Relaxed structures from a DFT study of these cases:
- solid Zn(C10H18NO)2 (C10H18NO has SMILES CCC(CC)N=C(C)C=C(C)[O-]); molecular crystal, 4 formula units per primitive cell
- gaseous Zn(C10H18NO)2 (C10H18NO has SMILES CCC(CC)N=C(C)C=C(C)[O-]); 4 formula units per primitive cell

They can include metastable forms, forms that only their symmetry keeps from distorting, and reference structures, such as a clean host or a free molecule. Many lattices were held, and may come from another functional.

The crystal (Zn(C10H18NO)2), relaxed in rev-vdW-DF2 with the lattice free:
{"group": "P2_1/c", "cell": {"a": 8.308, "b": 12.491, "c": 20.249, "beta": 97.83}, "sites": [["C", "4e", 0.0105, 0.5018, 0.1444], ["C", "4e", 0.0195, 0.7079, 0.551], ["C", "4e", 0.0261, 0.1164, 0.2613], ["C", "4e", 0.0784, 0.1737, 0.0149], ["C", "4e", 0.0873, 0.6234, 0.3052], ["C", "4e", 0.0882, 0.0331, 0.5894], ["C", "4e", 0.1092, 0.2247, 0.2788], ["C", "4e", 0.1403, 0.561, 0.8451], ["C", "4e", 0.1681, 0.5173, 0.3275], ["C", "4e", 0.1941, 0.665, 0.5608], ["C", "4e", 0.2388, 0.0039, 0.572], ["C", "4e", 0.2519, 0.2178, 0.3347], ["C", "4e", 0.297, 0.0553, 0.5121], ["C", "4e", 0.2971, 0.7151, 0.5111], ["C", "4e", 0.3415, 0.0069, 0.1427], ["C", "4e", 0.3418, 0.6078, 0.6672], ["C", "4e", 0.4237, 0.6234, 0.7331], ["C", "4e", 0.453, 0.2123, 0.662], ["C", "4e", 0.4568, 0.7185, 0.7683], ["C", "4e", 0.4623, 0.6617, 0.5116], ["H", "4e", 0.0129, 0.652, 0.3429], ["H", "4e", 0.016, 0.2188, 0.7921], ["H", "4e", 0.0223, 0.7036, 0.0553], ["H", "4e", 0.0224, 0.0938, 0.5577], ["H", "4e", 0.034, 0.2109, 0.0583], ["H", "4e", 0.0415, 0.1782, 0.9075], ["H", "4e", 0.0729, 0.086, 0.0211], ["H", "4e", 0.0759, 0.0447, 0.8329], ["H", "4e", 0.1216, 0.0573, 0.2547], ["H", "4e", 0.1262, 0.5993, 0.7957], ["H", "4e", 0.1513, 0.2424, 0.7334], ["H", "4e", 0.1636, 0.6244, 0.8828], ["H", "4e", 0.1807, 0.685, 0.3014], ["H", "4e", 0.1868, 0.5779, 0.5513], ["H", "4e", 0.207, 0.1959, 0.0168], ["H", "4e", 0.2072, 0.1107, 0.4862], ["H", "4e", 0.2146, 0.1845, 0.3806], ["H", "4e", 0.2164, 0.0382, 0.1321], ["H", "4e", 0.2284, 0.7093, 0.4605], ["H", "4e", 0.2454, 0.5255, 0.3761], ["H", "4e", 0.2454, 0.0121, 0.7913], ["H", "4e", 0.2489, 0.5096, 0.8483], ["H", "4e", 0.3045, 0.2024, 0.8464], ["H", "4e", 0.3135, 0.6991, 0.0232], ["H", "4e", 0.3243, 0.5072, 0.9769], ["H", "4e", 0.338, 0.2427, 0.1584], ["H", "4e", 0.3494, 0.1668, 0.3202], ["H", "4e", 0.3964, 0.0142, 0.0964], ["H", "4e", 0.4106, 0.0581, 0.1806], ["H", "4e", 0.4119, 0.0985, 0.5273], ["H", "4e", 0.4265, 0.1293, 0.6465], ["H", "4e", 0.4486, 0.5779, 0.4945], ["H", "4e", 0.4649, 0.2037, 0.0218], ["H", "4e", 0.4675, 0.1622, 0.9381], ["H", "4e", 0.4705, 0.5508, 0.7588], ["H", "4e", 0.4728, 0.7494, 0.3726], ["N", "4e", 0.063, 0.5826, 0.184], ["N", "4e", 0.2692, 0.6856, 0.6297], ["O", "4e", 0.3395, 0.5645, 0.1035], ["O", "4e", 0.4161, 0.6856, 0.2474], ["Zn", "4e", 0.2588, 0.6658, 0.1663]]}

A free molecule (20 C, 36 H, 2 N, 2 O and 1 Zn atoms), relaxed in rev-vdW-DF2:
61
pbc="F F F"
H 1.157 -2.962 -2.882
H -3.006 2.131 2.459
H -2.217 -3.367 -3.222
H -1.779 -4.223 -1.737
H -0.678 -4.285 -3.153
H -2.684 3.988 -0.371
H -3.822 3.639 0.969
H -4.075 2.934 -0.66
H 2.805 -0.269 -3.613
H 3.03 -1.966 -3.141
H 3.562 -0.657 -2.055
H -2.379 -0.753 3.971
H -2.587 1 4.182
H -0.974 0.267 4.336
H 0.042 2.648 -4.268
H 0.103 0.946 -3.767
H 1.597 1.79 -4.256
H 2.91 3.361 1.171
H 2.128 3.994 -0.289
H 3.64 3.066 -0.423
H 2.813 0.155 3.002
H 1.524 -0.255 4.152
H 1.201 0.881 2.818
H -2.223 -4.106 1.054
H -2.609 -2.376 0.978
H -2.424 -3.184 2.56
H -0.116 2.507 -1.782
H 1.392 3.314 -2.264
H 0.906 1.949 0.501
H 2.421 1.038 0.555
H 1.819 -2.134 2.532
H 1.616 -1.037 1.158
H -0.159 -2.774 0.49
H 0.022 -3.595 2.044
H 2.665 1.237 -1.899
H -0.519 -1.574 3.276
O -1.487 -1.61 -1.393
O -1.87 1.482 -0.591
C 0.65 -2.173 -2.326
C -2.414 1.56 1.744
C -0.707 -2.394 -2.058
C -2.477 2.008 0.423
C 1.41 -0.988 -2.108
C -1.706 0.45 2.29
N 0.973 0.049 -1.408
N -0.92 -0.353 1.587
C -1.366 -3.648 -2.582
C -3.32 3.216 0.09
C 2.778 -0.968 -2.763
C -1.921 0.23 3.777
C 0.64 1.905 -3.719
C 2.682 3.136 0.118
C 1.734 -0.043 3.091
C -2.033 -3.132 1.53
C 0.859 2.348 -2.273
C 1.889 1.833 0.007
C 1.307 -1.212 2.205
C -0.543 -2.801 1.525
C 1.671 1.344 -1.431
C -0.207 -1.474 2.223
Zn -0.726 -0.092 -0.385
